Relaxed structures: Fm-3m Al(111) on Pnma Co2Si(001)

8 cells of Al(111) on 3 of Co2Si(001), with [1-21] along [100]; the film is strained by −1.5% and −2.4% in the plane and +1.7% along its normal. The learned potential PET-MAD placed the film on the substrate, for up to three pairs of terminations. DFT then relaxed up to 6 Å on each side of the interface, with the rest of the substrate held and the rest of the film rigid, and the same atoms of each slab alone.

The interface (Al48Co48Si24), relaxed in r2SCAN+rVV10:
120
Lattice="0 4.7977 0 -10.9778 0 0 0 0 40.32" pbc="T T F"
Co -10.064 1.403 7.019
Co -6.404 1.403 7.019
Co -2.745 1.403 7.019
Si -10.066 3.732 7.171
Si -6.407 3.732 7.171
Si -2.747 3.732 7.171
Co -8.235 0.183 7.934
Co -4.576 0.183 7.934
Co -0.917 0.183 7.934
Co -8.236 2.614 8.289
Co -4.577 2.614 8.289
Co -0.918 2.614 8.289
Si -10.064 1.503 9.203
Si -6.405 1.503 9.203
Si -2.746 1.503 9.203
Co -10.064 3.973 9.465
Co -6.405 3.973 9.465
Co -2.745 3.973 9.465
Co -8.235 0.811 10.305
Co -4.576 0.811 10.305
Co -0.917 0.811 10.305
Si -8.233 3.324 10.587
Si -4.574 3.324 10.587
Si -0.915 3.324 10.587
Co -10.063 2.221 11.404
Co -6.404 2.221 11.404
Co -2.744 2.221 11.404
Co -10.063 4.617 11.836
Co -6.404 4.617 11.836
Co -2.745 4.617 11.836
Si -8.233 0.953 12.603
Si -4.574 0.953 12.603
Si -0.915 0.953 12.603
Co -8.233 3.225 12.889
Co -4.574 3.225 12.889
Co -0.915 3.225 12.889
Co -10.063 1.573 13.794
Co -6.404 1.573 13.794
Co -2.744 1.573 13.794
Si -10.063 3.844 14.08
Si -6.404 3.844 14.08
Si -2.744 3.844 14.08
Co -4.574 0.196 14.849
Co -8.238 0.2 14.861
Co -0.91 0.2 14.861
Co -8.247 2.604 15.317
Co -4.574 2.596 15.291
Co -0.9 2.604 15.316
Si -10.063 1.463 16.098
Si -6.427 1.457 16.091
Si -2.72 1.458 16.091
Co -10.062 3.985 16.421
Co -6.427 3.978 16.36
Co -2.72 3.978 16.36
Co -4.573 0.837 17.204
Co -8.261 0.828 17.276
Co -0.886 0.828 17.276
Si -4.573 3.351 17.507
Si -8.245 3.354 17.612
Si -0.902 3.355 17.612
Co -6.389 2.199 18.35
Co -10.062 2.226 18.449
Co -2.758 2.199 18.35
Co -6.36 4.611 18.737
Co -2.786 4.611 18.737
Co -10.062 4.665 19.077
Si -8.113 1.007 19.499
Si -4.573 1.026 19.452
Si -1.033 1.007 19.499
Co -4.573 3.269 19.796
Co -8.084 3.25 19.931
Co -1.062 3.251 19.93
Al -10.061 2.233 20.903
Al -6.126 4.404 21.21
Al -3.018 4.404 21.209
Al -7.371 2.069 21.844
Al -4.572 2.069 21.821
Al -1.772 2.069 21.845
Al -8.77 4.536 21.798
Al -0.374 4.536 21.798
Al -5.931 1.273 24.039
Al -3.212 1.273 24.039
Al -10.06 3.661 24.038
Al -4.571 3.707 24.017
Al -8.697 1.303 24.076
Al -0.446 1.303 24.075
Al -7.298 3.699 24.072
Al -1.844 3.699 24.072
Al -10.06 0.466 26.417
Al -7.315 0.466 26.417
Al -4.571 0.466 26.417
Al -1.826 0.466 26.417
Al -8.687 2.865 26.417
Al -5.943 2.865 26.417
Al -3.198 2.865 26.417
Al -0.454 2.865 26.417
Al -10.06 2.066 28.754
Al -7.315 2.066 28.754
Al -4.571 2.066 28.754
Al -1.826 2.066 28.754
Al -8.687 4.464 28.754
Al -5.943 4.464 28.754
Al -3.198 4.464 28.754
Al -0.454 4.464 28.754
Al -8.685 1.256 31.082
Al -5.941 1.256 31.082
Al -3.197 1.256 31.082
Al -0.452 1.256 31.082
Al -10.058 3.654 31.082
Al -7.313 3.654 31.082
Al -4.569 3.654 31.082
Al -1.824 3.654 31.082
Al -10.06 0.448 33.436
Al -7.316 0.448 33.436
Al -4.572 0.448 33.436
Al -1.827 0.448 33.436
Al -8.688 2.847 33.436
Al -5.944 2.847 33.436
Al -3.199 2.847 33.436
Al -0.455 2.847 33.436

The strained slab of Fm-3m Al(111) alone (Al48), relaxed in r2SCAN+rVV10:
48
Lattice="0 4.7977 0 -10.9778 0 0 0 0 25.6" pbc="T T F"
Al -10.056 2.139 6.95
Al -7.312 2.139 6.95
Al -4.567 2.139 6.95
Al -1.823 2.139 6.95
Al -8.684 4.538 6.95
Al -5.939 4.538 6.95
Al -3.195 4.538 6.95
Al -0.451 4.538 6.95
Al -8.682 1.333 9.299
Al -5.938 1.333 9.299
Al -3.194 1.333 9.299
Al -0.449 1.333 9.299
Al -10.055 3.732 9.299
Al -7.31 3.732 9.299
Al -4.566 3.732 9.299
Al -1.821 3.732 9.299
Al -10.059 0.528 11.632
Al -7.314 0.528 11.632
Al -4.57 0.528 11.632
Al -1.825 0.528 11.632
Al -8.686 2.926 11.632
Al -5.942 2.926 11.632
Al -3.197 2.926 11.632
Al -0.453 2.926 11.632
Al -10.059 2.127 13.968
Al -7.314 2.127 13.968
Al -4.57 2.127 13.968
Al -1.825 2.127 13.968
Al -8.686 4.526 13.968
Al -5.942 4.526 13.968
Al -3.197 4.526 13.968
Al -0.453 4.526 13.968
Al -8.684 1.317 16.297
Al -5.94 1.317 16.297
Al -3.196 1.317 16.297
Al -0.451 1.317 16.297
Al -10.057 3.715 16.297
Al -7.312 3.715 16.297
Al -4.568 3.715 16.297
Al -1.823 3.715 16.297
Al -10.059 0.509 18.65
Al -7.315 0.509 18.65
Al -4.57 0.509 18.65
Al -1.826 0.509 18.65
Al -8.687 2.908 18.65
Al -5.943 2.908 18.65
Al -3.198 2.908 18.65
Al -0.454 2.908 18.65
